Relaxed crystal structures

Cu2SiO3 (C2/c), relaxed in r2SCAN:
{"group": "I2/a", "cell": {"a": 10.289, "b": 4.49, "c": 13.375, "beta": 92.56}, "sites": [["Cu", "8f", 0.1233, 0.6445, 0.0177], ["Cu", "8f", 0.2784, 0.1503, 0.0978], ["Si", "8f", 0.0137, 0.2589, 0.1784], ["O", "8f", 0.1417, 0.4002, 0.1295], ["O", "8f", 0.9166, 0.1138, 0.0928], ["O", "8f", 0.0633, 0.0146, 0.2613]]}

Au2SiO3 (C2/c), relaxed in r2SCAN:
{"group": "I2/a", "cell": {"a": 11.445, "b": 4.912, "c": 13.581, "beta": 93.18}, "sites": [["Au", "8f", 0.1171, 0.6039, 0.0219], ["Au", "8f", 0.2725, 0.0932, 0.1154], ["Si", "8f", 0.0118, 0.2241, 0.1832], ["O", "8f", 0.1328, 0.336, 0.1389], ["O", "8f", 0.9175, 0.1333, 0.0944], ["O", "8f", 0.0435, -0.0348, 0.2528]]}

Hg6Si2O7 (C2/m), relaxed in r2SCAN:
{"group": "C2/m", "cell": {"a": 11.842, "b": 7.132, "c": 6.971, "beta": 112.15}, "sites": [["Hg", "4i", 0.3952, 0, 0.014], ["Hg", "8j", 0.1348, 0.2264, 0.434], ["Si", "4i", 0.0903, 0, 0.8726], ["O", "2a", 0, 0, 0], ["O", "4i", 0.2274, 0, 0.0379], ["O", "8j", 0.0563, 0.1887, 0.7251]]}

Rb4SiO4 (I-4), relaxed in r2SCANh:
{"group": "I-4", "cell": {"a": 7.929, "c": 5.924}, "sites": [["Rb", "8g", 0.3729, 0.2196, 0.9427], ["Si", "2a", 0, 0, 0], ["O", "8g", 0.1677, 0.9645, 0.1566]]}

Rb4SiO4 (I-4), no spin, relaxed in r2SCAN:
{"group": "I-4", "cell": {"a": 7.947, "c": 5.936}, "sites": [["Rb", "8g", 0.3733, 0.2196, 0.9424], ["Si", "2a", 0, 0, 0], ["O", "8g", 0.1677, 0.9642, 0.1569]]}

Ag2SiO3 (C2/c), relaxed in r2SCAN:
{"group": "I2/a", "cell": {"a": 11.385, "b": 4.562, "c": 13.893, "beta": 94.36}, "sites": [["Ag", "8f", 0.114, 0.6687, 0.0278], ["Ag", "8f", 0.2837, 0.1507, 0.1121], ["Si", "8f", 0.0185, 0.2397, 0.1839], ["O", "8f", 0.1369, 0.3887, 0.1486], ["O", "8f", 0.9392, 0.0855, 0.0965], ["O", "8f", 0.0579, 0.9945, 0.266]]}

Ir2Si2O7 (C2/m), relaxed in r2SCAN:
{"group": "C2/m", "cell": {"a": 6.481, "b": 8.454, "c": 4.513, "beta": 99.86}, "sites": [["Ir", "4g", 0, 0.3158, 0], ["Si", "4i", 0.2234, 0, 0.4106], ["O", "2c", 0, 0, 0.5], ["O", "4i", 0.3741, 0, 0.7446], ["O", "8j", 0.2446, 0.163, 0.2249]]}
